Relaxed structures from a DFT study of an N vacancy near the interface of pseudomorphic Al0.5Ga0.5N on GaN(0001)

They can include metastable forms and reference structures, such as a clean host or a free molecule. Learned potentials proposed many of the starting structures, and made any amorphous part.

A periodic cell (Al40Ga120N159, charge -4, net moment 1 μB), relaxed in r2SCAN:
319
Lattice="12.7344 0 0 0 11.0283 0 0 0 25.6158" pbc="T T T"
N 3.164 1.849 0.679
N 6.352 1.839 0.727
N 9.533 1.833 0.669
N 12.721 1.813 0.689
N 1.565 4.591 0.652
N 4.748 4.592 0.729
N 7.934 4.591 0.674
N 11.11 4.602 0.689
N 9.54 7.349 0.721
N 12.717 7.348 0.661
N 3.178 7.352 0.712
N 6.354 7.352 0.677
N 1.582 10.105 0.719
N 4.761 10.115 0.679
N 7.949 10.108 0.725
N 11.13 10.095 0.671
Ga 11.123 0.905 1.335
Ga 9.528 3.671 1.341
Ga 12.706 3.664 1.306
Ga 1.573 6.421 1.344
Ga 7.942 6.427 1.348
Ga 6.346 9.188 1.35
Ga 1.586 0.92 1.356
Ga 4.745 0.926 1.358
Ga 7.949 0.922 1.359
Ga 3.131 3.687 1.384
Ga 6.346 3.682 1.366
Ga 4.766 6.434 1.363
Ga 11.143 6.431 1.356
Ga 3.177 9.189 1.36
Ga 9.546 9.187 1.359
Ga 12.722 9.173 1.353
N 12.64 3.617 3.193
N 1.587 0.918 3.295
N 4.746 0.938 3.306
N 7.941 0.917 3.303
N 11.11 0.883 3.278
N 3.116 3.707 3.326
N 6.338 3.682 3.306
N 9.514 3.667 3.287
N 1.59 6.435 3.263
N 4.776 6.436 3.3
N 7.951 6.429 3.297
N 11.148 6.426 3.298
N 3.183 9.198 3.297
N 6.353 9.195 3.299
N 9.542 9.177 3.303
N 12.731 9.174 3.304
Ga 6.347 1.845 3.945
Ga 9.542 1.83 3.937
Ga 12.706 1.822 3.912
Ga 7.938 4.589 3.949
Ga 11.132 4.572 3.929
Ga 3.17 7.346 3.941
Ga 9.558 7.334 3.943
Ga 6.36 7.352 3.948
Ga 1.588 10.112 3.945
Ga 7.953 10.104 3.941
Ga 11.142 10.087 3.948
Ga 3.15 1.885 3.98
Ga 4.725 4.596 3.966
Ga 0.031 7.319 3.969
Ga 4.761 10.127 3.952
Ga 1.431 4.579 4.11
N 6.374 1.848 5.897
N 9.55 1.819 5.888
N 12.699 1.752 5.852
N 3.162 1.94 5.924
N 4.808 4.607 5.901
N 7.976 4.588 5.898
N 11.155 4.566 5.878
N 0.105 7.275 5.919
N 9.589 7.33 5.894
N 3.275 7.435 5.874
N 6.405 7.368 5.898
N 1.608 10.121 5.896
N 7.974 10.106 5.894
N 11.16 10.057 5.897
N 4.792 10.168 5.901
Ga 0.194 3.673 6.327
Ga 7.957 0.918 6.528
Ga 11.143 0.883 6.521
Ga 1.595 0.954 6.518
Ga 4.747 0.991 6.531
Ga 6.366 3.686 6.532
Ga 9.584 3.665 6.523
Ga 1.823 6.228 6.516
Ga 4.8 6.44 6.523
Ga 7.988 6.427 6.526
Ga 11.211 6.395 6.516
Ga 0.048 9.134 6.525
Ga 3.205 9.223 6.53
Ga 6.369 9.208 6.526
Ga 9.565 9.165 6.528
Ga 3.02 3.927 6.623
N 0.023 3.686 8.443
N 1.602 0.921 8.488
N 4.787 0.926 8.493
N 7.966 0.92 8.49
N 11.149 0.915 8.481
N 6.388 3.681 8.497
N 9.565 3.672 8.483
N 4.797 6.441 8.496
N 7.976 6.434 8.486
N 11.158 6.432 8.484
N 1.608 6.455 8.535
N 0.012 9.191 8.485
N 3.199 9.202 8.496
N 6.379 9.195 8.486
N 9.56 9.187 8.489
N 3.227 3.667 8.604
Ga 3.193 1.839 9.129
Ga 6.373 1.844 9.12
Ga 9.565 1.839 9.11
Ga 0.011 1.865 9.084
Ga 1.604 4.6 9.109
Ga 4.798 4.602 9.141
Ga 7.981 4.595 9.113
Ga 11.179 4.583 9.086
Ga 9.572 7.344 9.112
Ga 0.022 7.351 9.109
Ga 3.195 7.358 9.122
Ga 6.383 7.356 9.114
Ga 1.599 10.116 9.113
Ga 4.788 10.119 9.115
Ga 7.97 10.109 9.116
Ga 11.159 10.109 9.108
N 0.003 1.839 11.072
N 3.192 1.829 11.101
N 6.372 1.84 11.089
N 9.559 1.841 11.076
N 1.597 4.6 11.096
N 4.794 4.604 11.112
N 7.973 4.598 11.079
N 11.148 4.595 11.074
N 0.003 7.359 11.086
N 3.197 7.358 11.097
N 6.383 7.359 11.081
N 9.557 7.352 11.082
N 1.595 10.108 11.085
N 4.788 10.114 11.082
N 7.965 10.11 11.084
N 11.151 10.112 11.075
Ga 1.593 0.921 11.701
Ga 4.781 0.918 11.72
Ga 7.969 0.923 11.701
Ga 11.151 0.921 11.704
Ga 0.008 3.678 11.695
Ga 3.189 3.677 11.703
Ga 6.382 3.68 11.71
Ga 9.562 3.678 11.707
Ga 1.596 6.435 11.705
Ga 4.789 6.442 11.712
Ga 7.967 6.434 11.712
Ga 11.153 6.431 11.697
Ga 0.003 9.19 11.711
Ga 3.192 9.196 11.703
Ga 6.374 9.192 11.714
Ga 9.562 9.192 11.698
N 1.625 0.938 13.669
N 4.751 0.901 13.699
N 7.997 0.938 13.666
N 11.115 0.902 13.688
N 0.035 3.694 13.666
N 3.159 3.659 13.692
N 6.408 3.695 13.673
N 9.524 3.658 13.69
N 1.566 6.419 13.693
N 7.933 6.416 13.692
N 4.815 6.456 13.676
N 11.179 6.451 13.665
N 3.221 9.213 13.669
N 6.341 9.173 13.694
N 9.588 9.209 13.664
N 12.707 9.174 13.693
Ga 0.004 1.841 14.27
Al 3.186 1.84 14.258
Ga 6.375 1.84 14.275
Al 9.556 1.839 14.259
Al 1.596 4.596 14.254
Ga 4.781 4.597 14.27
Al 7.965 4.596 14.263
Ga 11.15 4.596 14.27
Al 0.004 7.353 14.258
Ga 3.189 7.356 14.272
Al 6.373 7.354 14.265
Ga 9.559 7.354 14.27
Ga 1.597 10.112 14.272
Al 4.78 10.11 14.265
Ga 7.967 10.111 14.271
Al 11.146 10.111 14.259
N 3.15 1.819 16.162
N 9.517 1.819 16.161
N 0.029 1.856 16.241
N 6.398 1.856 16.243
N 1.558 4.576 16.159
N 4.806 4.613 16.241
N 7.926 4.577 16.164
N 11.172 4.613 16.24
N 6.335 7.334 16.165
N 12.7 7.333 16.161
N 3.214 7.371 16.242
N 9.581 7.371 16.24
N 1.622 10.127 16.241
N 4.742 10.09 16.165
N 7.99 10.128 16.241
N 11.108 10.091 16.161
Al 1.596 0.922 16.793
Ga 4.767 0.915 16.799
Al 7.963 0.922 16.796
Ga 11.134 0.915 16.798
Al 0.005 3.679 16.792
Ga 3.175 3.672 16.796
Al 6.372 3.68 16.795
Ga 9.543 3.672 16.798
Ga 1.583 6.428 16.796
Al 4.78 6.436 16.795
Ga 7.952 6.429 16.8
Al 11.147 6.436 16.793
Al 3.188 9.193 16.796
Ga 6.359 9.186 16.801
Al 9.555 9.194 16.794
Ga 12.726 9.186 16.797
N 1.625 0.94 18.69
N 7.991 0.939 18.692
N 0.033 3.696 18.689
N 6.4 3.696 18.692
N 4.809 6.454 18.692
N 11.175 6.454 18.69
N 3.217 9.211 18.692
N 9.583 9.211 18.691
N 4.74 0.9 18.765
N 11.106 0.899 18.764
N 3.148 3.657 18.762
N 9.514 3.656 18.764
N 1.556 6.414 18.762
N 7.923 6.414 18.765
N 6.332 9.171 18.767
N 12.698 9.171 18.762
Ga 0.004 1.842 19.326
Al 3.175 1.835 19.327
Ga 6.371 1.843 19.33
Al 9.541 1.834 19.328
Al 1.583 4.592 19.326
Ga 4.779 4.6 19.328
Al 7.949 4.592 19.329
Ga 11.146 4.599 19.325
Al 6.358 7.349 19.33
Al 12.726 7.349 19.325
Ga 3.189 7.356 19.328
Ga 9.554 7.357 19.327
Ga 1.597 10.113 19.326
Al 4.767 10.107 19.33
Ga 7.963 10.114 19.33
Al 11.134 10.105 19.327
N 3.141 1.816 21.216
N 9.504 1.815 21.217
N 1.547 4.573 21.215
N 7.911 4.574 21.219
N 6.323 7.331 21.221
N 12.691 7.331 21.214
N 4.732 10.089 21.221
N 11.097 10.085 21.217
N 0.024 1.853 21.288
N 6.39 1.856 21.293
N 4.799 4.613 21.289
N 11.165 4.612 21.287
N 3.21 7.37 21.29
N 9.573 7.37 21.288
N 1.617 10.126 21.288
N 7.983 10.127 21.293
Al 1.591 0.92 21.86
Ga 4.757 0.914 21.866
Al 7.954 0.92 21.865
Ga 11.123 0.91 21.858
Ga 3.166 3.669 21.86
Al 6.361 3.678 21.866
Ga 9.53 3.668 21.858
Al 12.73 3.677 21.857
Ga 1.575 6.427 21.858
Al 4.773 6.434 21.865
Ga 7.941 6.427 21.864
Al 11.139 6.437 21.856
Al 3.181 9.192 21.864
Ga 6.349 9.184 21.866
Al 9.547 9.191 21.864
Ga 12.718 9.184 21.859
N 1.624 0.936 23.746
N 0.022 3.693 23.743
N 11.168 6.457 23.741
N 4.728 0.9 23.82
N 7.981 0.938 23.754
N 11.091 0.892 23.808
N 3.136 3.655 23.81
N 6.387 3.696 23.756
N 9.497 3.652 23.808
N 1.547 6.413 23.808
N 7.913 6.411 23.817
N 4.804 6.45 23.753
N 3.212 9.212 23.751
N 6.321 9.169 23.82
N 9.575 9.208 23.753
N 12.691 9.169 23.81
Al 3.167 1.84 24.407
Ga 6.359 1.841 24.401
Al 9.534 1.833 24.397
Ga 12.729 1.831 24.377
Al 1.575 4.592 24.391
Ga 4.762 4.595 24.404
Al 7.939 4.59 24.402
Ga 11.129 4.6 24.376
Al 6.352 7.348 24.405
Al 12.72 7.349 24.394
Ga 3.18 7.354 24.393
Ga 9.547 7.352 24.396
Ga 1.587 10.11 24.395
Al 4.76 10.109 24.406
Ga 7.954 10.11 24.398
Al 11.13 10.101 24.4

A periodic cell (Al40Ga120N159, charge -3), relaxed in r2SCAN:
319
Lattice="12.7344 0 0 0 11.0283 0 0 0 25.6158" pbc="T T T"
N 3.159 1.841 0.683
N 6.345 1.831 0.725
N 9.528 1.823 0.664
N 12.715 1.8 0.688
N 1.557 4.577 0.661
N 4.74 4.585 0.734
N 7.925 4.586 0.669
N 11.1 4.596 0.686
N 3.16 7.335 0.734
N 6.346 7.345 0.678
N 9.535 7.342 0.719
N 12.726 7.331 0.679
N 1.578 10.096 0.725
N 4.753 10.105 0.682
N 7.944 10.101 0.722
N 11.128 10.082 0.671
Ga 11.116 0.893 1.328
Ga 12.69 3.65 1.288
Ga 9.516 3.662 1.327
Ga 7.936 6.42 1.342
Ga 6.342 9.183 1.347
Ga 1.581 0.912 1.354
Ga 4.74 0.916 1.357
Ga 7.943 0.914 1.353
Ga 3.128 3.676 1.38
Ga 6.341 3.673 1.359
Ga 1.567 6.391 1.378
Ga 4.762 6.428 1.364
Ga 11.136 6.426 1.351
Ga 3.171 9.178 1.363
Ga 9.54 9.18 1.355
Ga 12.719 9.163 1.354
N 12.606 3.598 3.178
N 1.583 0.911 3.298
N 4.736 0.931 3.31
N 7.933 0.912 3.298
N 11.103 0.87 3.275
N 3.105 3.701 3.335
N 6.329 3.675 3.301
N 9.495 3.657 3.273
N 1.581 6.361 3.332
N 4.771 6.433 3.304
N 7.946 6.426 3.293
N 11.142 6.424 3.295
N 3.173 9.177 3.305
N 6.347 9.193 3.298
N 9.536 9.173 3.3
N 12.733 9.154 3.309
Ga 6.342 1.839 3.942
Ga 9.533 1.822 3.929
Ga 12.693 1.801 3.9
Ga 7.926 4.587 3.942
Ga 11.095 4.572 3.9
Ga 9.549 7.335 3.938
Ga 6.359 7.354 3.945
Ga 1.585 10.103 3.945
Ga 7.948 10.102 3.938
Ga 11.138 10.074 3.945
Ga 3.147 1.876 3.983
Ga 4.731 4.595 3.954
Ga 0.023 7.305 3.98
Ga 3.165 7.329 3.953
Ga 4.754 10.118 3.951
Ga 1.396 4.488 4.074
N 9.552 1.823 5.881
N 12.71 1.793 5.85
N 6.369 1.853 5.895
N 3.148 1.987 5.935
N 4.842 4.633 5.891
N 7.972 4.598 5.891
N 11.108 4.591 5.851
N 0.121 7.256 5.932
N 9.588 7.345 5.89
N 3.255 7.411 5.891
N 6.409 7.386 5.895
N 1.609 10.129 5.897
N 7.974 10.114 5.891
N 11.172 10.064 5.895
N 4.779 10.173 5.902
Ga 0.098 3.72 6.256
Ga 7.957 0.923 6.527
Ga 11.148 0.895 6.517
Ga 1.595 0.961 6.52
Ga 4.741 1.001 6.535
Ga 6.382 3.688 6.535
Ga 9.563 3.665 6.519
Ga 7.99 6.438 6.525
Ga 11.197 6.413 6.517
Ga 4.821 6.464 6.531
Ga 0.052 9.136 6.529
Ga 3.201 9.221 6.536
Ga 6.37 9.224 6.529
Ga 9.566 9.18 6.529
Ga 3.127 3.963 6.612
Ga 1.819 6.256 6.605
N 0.064 3.709 8.352
N 1.61 0.931 8.482
N 4.791 0.936 8.492
N 7.972 0.928 8.488
N 11.159 0.929 8.473
N 6.396 3.689 8.497
N 9.578 3.68 8.476
N 7.982 6.442 8.484
N 11.166 6.442 8.479
N 4.804 6.45 8.499
N 0.018 9.199 8.485
N 3.204 9.21 8.498
N 6.383 9.205 8.488
N 9.567 9.197 8.489
N 3.232 3.682 8.575
N 1.62 6.472 8.569
Ga 9.571 1.846 9.108
Ga 0.022 1.883 9.06
Ga 3.2 1.85 9.126
Ga 6.381 1.851 9.123
Ga 1.619 4.611 9.118
Ga 4.811 4.613 9.147
Ga 7.992 4.604 9.115
Ga 11.199 4.59 9.061
Ga 0.021 7.365 9.122
Ga 3.214 7.376 9.145
Ga 6.394 7.367 9.12
Ga 9.576 7.354 9.114
Ga 1.604 10.125 9.117
Ga 4.794 10.13 9.118
Ga 7.976 10.118 9.119
Ga 11.165 10.121 9.108
N 0.01 1.856 11.049
N 11.164 4.597 11.049
N 3.198 1.841 11.094
N 6.378 1.846 11.089
N 9.565 1.847 11.072
N 1.604 4.604 11.091
N 4.797 4.609 11.111
N 7.981 4.605 11.078
N 0.01 7.366 11.09
N 3.204 7.366 11.108
N 6.389 7.364 11.083
N 9.564 7.357 11.081
N 1.6 10.118 11.085
N 4.793 10.121 11.083
N 7.971 10.116 11.085
N 11.158 10.121 11.073
Ga 1.597 0.933 11.695
Ga 4.786 0.926 11.721
Ga 7.975 0.928 11.703
Ga 11.159 0.932 11.698
Ga 0.014 3.684 11.699
Ga 3.195 3.683 11.711
Ga 6.39 3.685 11.711
Ga 9.574 3.685 11.7
Ga 1.602 6.442 11.71
Ga 4.797 6.448 11.719
Ga 7.975 6.44 11.715
Ga 11.159 6.433 11.694
Ga 0.008 9.199 11.715
Ga 3.198 9.207 11.711
Ga 6.379 9.199 11.718
Ga 9.568 9.198 11.7
N 1.629 0.944 13.663
N 4.754 0.906 13.698
N 8.001 0.943 13.666
N 11.121 0.907 13.682
N 0.04 3.698 13.665
N 3.163 3.664 13.694
N 6.412 3.699 13.673
N 9.531 3.663 13.684
N 1.57 6.421 13.693
N 7.937 6.42 13.693
N 4.82 6.459 13.679
N 11.184 6.452 13.661
N 3.225 9.218 13.673
N 6.345 9.178 13.696
N 9.593 9.213 13.664
N 12.711 9.178 13.694
Ga 0.008 1.844 14.272
Al 3.189 1.843 14.261
Ga 6.379 1.843 14.276
Al 9.561 1.843 14.257
Al 1.6 4.6 14.259
Ga 4.786 4.6 14.274
Al 7.971 4.599 14.262
Ga 11.153 4.599 14.272
Al 0.007 7.356 14.259
Ga 3.192 7.36 14.274
Al 6.378 7.358 14.268
Ga 9.564 7.357 14.27
Ga 1.6 10.118 14.273
Al 4.784 10.115 14.268
Ga 7.971 10.115 14.272
Al 11.15 10.116 14.259
N 3.151 1.82 16.163
N 9.52 1.821 16.16
N 0.032 1.857 16.241
N 6.4 1.857 16.243
N 1.56 4.577 16.162
N 4.808 4.614 16.243
N 7.929 4.578 16.164
N 11.175 4.614 16.24
N 6.338 7.335 16.168
N 12.702 7.335 16.161
N 3.216 7.372 16.243
N 9.584 7.372 16.239
N 1.624 10.129 16.241
N 4.745 10.091 16.167
N 7.992 10.129 16.241
N 11.111 10.093 16.161
Al 1.597 0.923 16.796
Ga 4.769 0.916 16.8
Al 7.966 0.923 16.795
Ga 11.136 0.916 16.798
Al 0.006 3.68 16.795
Ga 3.177 3.673 16.798
Al 6.374 3.68 16.796
Ga 9.545 3.672 16.799
Ga 1.585 6.43 16.798
Al 4.782 6.437 16.797
Ga 7.954 6.43 16.801
Al 11.149 6.437 16.795
Al 3.189 9.194 16.797
Ga 6.362 9.188 16.803
Al 9.557 9.194 16.795
Ga 12.728 9.187 16.797
N 1.624 0.938 18.693
N 7.991 0.938 18.692
N 0.032 3.695 18.692
N 6.399 3.695 18.693
N 4.808 6.452 18.694
N 11.175 6.452 18.691
N 3.216 9.209 18.694
N 9.583 9.209 18.691
N 4.74 0.898 18.766
N 11.106 0.898 18.764
N 3.148 3.656 18.764
N 9.514 3.655 18.765
N 1.557 6.413 18.764
N 7.923 6.413 18.766
N 6.331 9.17 18.768
N 12.699 9.17 18.762
Ga 0.004 1.84 19.327
Al 3.175 1.833 19.329
Ga 6.37 1.841 19.33
Al 9.541 1.833 19.327
Al 1.583 4.59 19.328
Ga 4.779 4.598 19.329
Al 7.949 4.59 19.329
Ga 11.146 4.598 19.327
Al 6.358 7.347 19.331
Al 12.727 7.348 19.327
Ga 3.188 7.355 19.33
Ga 9.555 7.355 19.328
Ga 1.596 10.111 19.329
Al 4.766 10.105 19.332
Ga 7.963 10.112 19.329
Al 11.134 10.103 19.327
N 3.139 1.813 21.219
N 9.503 1.81 21.217
N 1.546 4.569 21.218
N 7.909 4.57 21.22
N 6.32 7.327 21.223
N 12.69 7.327 21.217
N 4.729 10.084 21.224
N 11.098 10.08 21.218
N 0.022 1.849 21.289
N 6.387 1.852 21.292
N 4.796 4.609 21.291
N 11.163 4.609 21.289
N 3.207 7.365 21.292
N 9.572 7.366 21.289
N 1.615 10.12 21.291
N 7.98 10.122 21.292
Al 1.589 0.914 21.86
Ga 4.754 0.909 21.866
Al 7.951 0.916 21.863
Ga 11.121 0.905 21.856
Ga 3.164 3.665 21.861
Al 6.358 3.674 21.865
Ga 9.527 3.664 21.855
Al 12.728 3.672 21.858
Ga 1.573 6.423 21.861
Al 4.768 6.43 21.868
Ga 7.939 6.423 21.862
Al 11.138 6.433 21.858
Al 3.179 9.186 21.867
Ga 6.347 9.18 21.865
Al 9.545 9.187 21.862
Ga 12.717 9.178 21.862
N 1.62 0.928 23.748
N 0.018 3.686 23.746
N 11.166 6.453 23.746
N 4.723 0.892 23.821
N 7.976 0.932 23.752
N 11.088 0.884 23.807
N 3.132 3.648 23.814
N 9.492 3.646 23.807
N 6.381 3.69 23.756
N 1.544 6.404 23.813
N 4.795 6.445 23.76
N 7.908 6.406 23.816
N 3.207 9.2 23.759
N 6.316 9.163 23.82
N 9.572 9.202 23.752
N 12.688 9.159 23.817
Al 3.163 1.833 24.406
Ga 6.354 1.834 24.397
Al 9.53 1.826 24.391
Ga 12.724 1.821 24.372
Al 1.571 4.584 24.394
Ga 4.757 4.589 24.405
Al 7.934 4.585 24.396
Ga 11.122 4.594 24.371
Ga 3.17 7.343 24.405
Al 6.347 7.343 24.403
Ga 9.542 7.347 24.392
Al 12.722 7.338 24.404
Ga 1.584 10.102 24.398
Al 4.755 10.101 24.406
Ga 7.949 10.104 24.394
Al 11.126 10.092 24.398

A periodic cell (Al40Ga120N159, charge -1), relaxed in r2SCAN:
319
Lattice="12.7344 0 0 0 11.0283 0 0 0 25.6158" pbc="T T T"
N 3.201 1.796 0.65
N 0.023 1.841 0.737
N 6.388 1.824 0.718
N 9.572 1.828 0.686
N 1.622 4.576 0.668
N 4.82 4.595 0.693
N 7.988 4.585 0.677
N 11.18 4.584 0.741
N 0.024 7.332 0.696
N 3.19 7.332 0.735
N 6.382 7.34 0.68
N 9.57 7.347 0.731
N 1.608 10.095 0.732
N 4.785 10.082 0.68
N 7.976 10.1 0.729
N 11.16 10.104 0.691
Ga 4.789 0.892 1.332
Ga 3.227 3.642 1.277
Ga 6.4 3.667 1.342
Ga 9.575 3.666 1.348
Ga 7.97 6.42 1.345
Ga 6.377 9.173 1.345
Ga 1.612 0.911 1.357
Ga 7.985 0.914 1.355
Ga 11.165 0.916 1.36
Ga 0.054 3.681 1.394
Ga 1.604 6.388 1.382
Ga 4.792 6.425 1.353
Ga 11.165 6.427 1.365
Ga 0.011 9.171 1.353
Ga 3.198 9.169 1.37
Ga 9.575 9.188 1.362
N 3.311 3.595 3.176
N 1.603 0.91 3.306
N 4.81 0.869 3.284
N 7.987 0.911 3.305
N 11.177 0.93 3.318
N 6.421 3.658 3.288
N 9.587 3.672 3.299
N 1.597 6.355 3.345
N 4.779 6.424 3.302
N 7.967 6.425 3.3
N 11.149 6.433 3.31
N 0.009 9.173 3.304
N 3.184 9.155 3.324
N 6.38 9.171 3.299
N 9.569 9.195 3.313
N 0.077 3.702 3.351
Ga 3.223 1.801 3.905
Ga 6.384 1.821 3.927
Ga 9.574 1.839 3.946
Ga 4.821 4.573 3.9
Ga 7.992 4.587 3.942
Ga 6.368 7.336 3.942
Ga 9.558 7.352 3.942
Ga 1.596 10.101 3.946
Ga 4.78 10.073 3.946
Ga 7.966 10.102 3.939
Ga 0.035 1.874 3.981
Ga 11.182 4.596 3.953
Ga 0.016 7.329 3.959
Ga 3.16 7.303 3.978
Ga 11.164 10.117 3.952
Ga 1.788 4.48 4.067
N 3.207 1.793 5.858
N 6.364 1.823 5.884
N 9.545 1.854 5.901
N 0.032 1.987 5.938
N 4.81 4.593 5.855
N 7.943 4.599 5.895
N 11.069 4.634 5.893
N 3.06 7.258 5.935
N 6.328 7.347 5.896
N 9.507 7.385 5.898
N 12.659 7.414 5.897
N 1.572 10.13 5.901
N 4.745 10.066 5.9
N 7.94 10.114 5.895
N 11.136 10.173 5.906
Ga 3.088 3.723 6.25
Ga 4.769 0.896 6.516
Ga 7.958 0.923 6.526
Ga 1.586 0.961 6.519
Ga 11.173 1.001 6.534
Ga 6.353 3.666 6.517
Ga 9.531 3.689 6.534
Ga 4.718 6.415 6.515
Ga 7.926 6.438 6.524
Ga 11.094 6.464 6.53
Ga 3.129 9.137 6.528
Ga 6.349 9.18 6.528
Ga 9.545 9.224 6.528
Ga 12.714 9.223 6.535
Ga 0.046 3.965 6.607
Ga 1.362 6.261 6.608
N 3.117 3.71 8.351
N 1.57 0.931 8.483
N 4.757 0.93 8.475
N 7.943 0.929 8.488
N 11.124 0.937 8.492
N 6.337 3.681 8.479
N 9.52 3.69 8.495
N 4.748 6.444 8.479
N 7.933 6.443 8.484
N 11.111 6.452 8.5
N 3.163 9.2 8.488
N 6.348 9.198 8.487
N 9.531 9.206 8.49
N 12.711 9.211 8.496
N 12.686 3.684 8.572
N 1.561 6.472 8.57
Ga 6.345 1.845 9.108
Ga 3.158 1.885 9.054
Ga 9.534 1.853 9.118
Ga 12.714 1.85 9.124
Ga 1.564 4.612 9.116
Ga 4.714 4.592 9.056
Ga 7.925 4.605 9.112
Ga 11.104 4.614 9.143
Ga 3.16 7.366 9.122
Ga 6.339 7.356 9.109
Ga 9.521 7.366 9.119
Ga 12.7 7.378 9.141
Ga 1.574 10.125 9.115
Ga 4.752 10.122 9.106
Ga 7.937 10.119 9.117
Ga 11.123 10.131 9.116
N 3.17 1.859 11.038
N 4.744 4.597 11.044
N 6.349 1.844 11.073
N 9.535 1.849 11.079
N 12.715 1.839 11.094
N 1.58 4.603 11.086
N 7.937 4.606 11.073
N 11.111 4.61 11.105
N 3.17 7.364 11.091
N 6.349 7.36 11.071
N 9.524 7.363 11.084
N 12.708 7.37 11.099
N 1.575 10.118 11.081
N 4.76 10.121 11.068
N 7.938 10.117 11.08
N 11.124 10.122 11.078
Ga 1.585 0.934 11.692
Ga 4.75 0.932 11.694
Ga 7.942 0.929 11.701
Ga 11.124 0.928 11.718
Ga 3.164 3.683 11.707
Ga 6.339 3.687 11.685
Ga 9.523 3.684 11.719
Ga 12.717 3.686 11.697
Ga 1.573 6.443 11.707
Ga 4.757 6.433 11.691
Ga 7.935 6.441 11.711
Ga 11.119 6.448 11.717
Ga 3.17 9.201 11.702
Ga 6.345 9.197 11.707
Ga 9.534 9.202 11.704
Ga 12.716 9.206 11.719
N 6.384 3.701 13.649
N 1.617 0.946 13.655
N 4.731 0.908 13.672
N 7.978 0.943 13.659
N 11.098 0.907 13.689
N 0.018 3.701 13.661
N 3.143 3.662 13.681
N 9.504 3.663 13.689
N 1.548 6.422 13.684
N 7.915 6.421 13.683
N 4.796 6.453 13.653
N 11.159 6.46 13.672
N 3.205 9.216 13.661
N 6.324 9.177 13.68
N 9.57 9.216 13.662
N 12.692 9.183 13.69
Al 3.175 1.844 14.259
Ga 6.355 1.846 14.265
Al 9.539 1.843 14.263
Ga 12.727 1.845 14.268
Al 1.581 4.601 14.256
Ga 4.765 4.6 14.27
Al 7.944 4.6 14.258
Ga 11.132 4.601 14.273
Ga 3.175 7.357 14.266
Al 6.354 7.356 14.257
Ga 9.538 7.36 14.277
Al 12.725 7.36 14.261
Ga 1.584 10.119 14.271
Al 4.765 10.117 14.256
Ga 7.947 10.116 14.271
Al 11.132 10.116 14.265
N 3.146 1.821 16.157
N 9.512 1.821 16.16
N 0.025 1.857 16.233
N 6.391 1.858 16.229
N 1.554 4.578 16.156
N 4.8 4.614 16.233
N 7.919 4.579 16.157
N 11.166 4.614 16.235
N 6.328 7.336 16.156
N 12.696 7.336 16.16
N 3.209 7.372 16.231
N 9.573 7.372 16.237
N 1.617 10.13 16.234
N 4.738 10.094 16.155
N 7.983 10.129 16.233
N 11.103 10.092 16.162
Al 1.592 0.924 16.796
Ga 4.763 0.917 16.799
Al 7.958 0.923 16.796
Ga 11.131 0.917 16.801
Al 0 3.68 16.795
Ga 3.171 3.674 16.799
Al 6.366 3.68 16.796
Ga 9.537 3.674 16.8
Ga 1.58 6.431 16.798
Al 4.775 6.438 16.795
Ga 7.945 6.431 16.801
Al 11.142 6.438 16.797
Al 3.184 9.195 16.793
Ga 6.354 9.188 16.799
Al 9.55 9.195 16.799
Ga 12.722 9.188 16.801
N 1.628 0.938 18.691
N 7.996 0.938 18.691
N 0.036 3.695 18.69
N 6.404 3.695 18.69
N 4.812 6.452 18.689
N 11.178 6.453 18.692
N 3.22 9.209 18.688
N 9.587 9.21 18.694
N 4.745 0.898 18.76
N 11.112 0.899 18.762
N 3.153 3.656 18.76
N 9.52 3.656 18.761
N 1.56 6.413 18.76
N 7.928 6.413 18.761
N 6.337 9.17 18.76
N 12.703 9.17 18.762
Ga 0.009 1.841 19.331
Al 3.181 1.833 19.33
Ga 6.377 1.84 19.33
Al 9.549 1.834 19.332
Al 1.589 4.591 19.329
Ga 4.785 4.598 19.33
Al 7.958 4.591 19.331
Ga 11.152 4.598 19.332
Al 6.365 7.348 19.33
Al 12.731 7.348 19.332
Ga 3.192 7.355 19.33
Ga 9.561 7.355 19.334
Ga 1.601 10.111 19.332
Al 4.772 10.103 19.329
Ga 7.968 10.112 19.333
Al 11.141 10.105 19.334
N 3.155 1.81 21.221
N 9.525 1.813 21.223
N 1.564 4.569 21.22
N 7.935 4.57 21.221
N 6.34 7.327 21.22
N 12.705 7.327 21.223
N 4.747 10.08 21.22
N 11.115 10.084 21.226
N 6.408 1.85 21.289
N 0.038 1.851 21.291
N 4.816 4.609 21.29
N 11.183 4.609 21.293
N 3.221 7.365 21.289
N 9.591 7.366 21.296
N 1.629 10.12 21.292
N 7.999 10.122 21.294
Al 1.601 0.914 21.863
Ga 4.777 0.905 21.859
Al 7.974 0.916 21.867
Ga 11.143 0.909 21.87
Al 0.013 3.673 21.865
Ga 3.184 3.665 21.86
Al 6.384 3.672 21.86
Ga 9.554 3.666 21.868
Ga 1.59 6.423 21.865
Al 4.787 6.434 21.862
Ga 7.959 6.423 21.866
Al 11.157 6.43 21.872
Al 3.195 9.185 21.867
Ga 6.367 9.179 21.866
Al 9.565 9.188 21.87
Ga 12.733 9.178 21.871
N 6.426 3.686 23.749
N 1.635 0.927 23.753
N 4.759 0.883 23.812
N 8.013 0.932 23.759
N 11.125 0.892 23.826
N 3.167 3.644 23.815
N 9.537 3.648 23.825
N 0.052 3.688 23.756
N 1.57 6.403 23.819
N 7.939 6.406 23.821
N 11.194 6.445 23.766
N 4.823 6.453 23.751
N 3.229 9.199 23.759
N 6.347 9.161 23.821
N 9.602 9.204 23.763
N 12.712 9.158 23.829
Ga 0.021 1.838 24.404
Al 3.195 1.815 24.383
Ga 6.387 1.831 24.388
Al 9.566 1.828 24.407
Al 1.605 4.583 24.397
Ga 4.805 4.594 24.374
Al 7.977 4.585 24.4
Ga 11.171 4.588 24.407
Al 0.015 7.338 24.415
Ga 3.196 7.343 24.402
Al 6.377 7.342 24.402
Ga 9.571 7.348 24.4
Ga 1.61 10.102 24.401
Al 4.784 10.092 24.402
Ga 7.978 10.104 24.397
Al 11.155 10.101 24.41
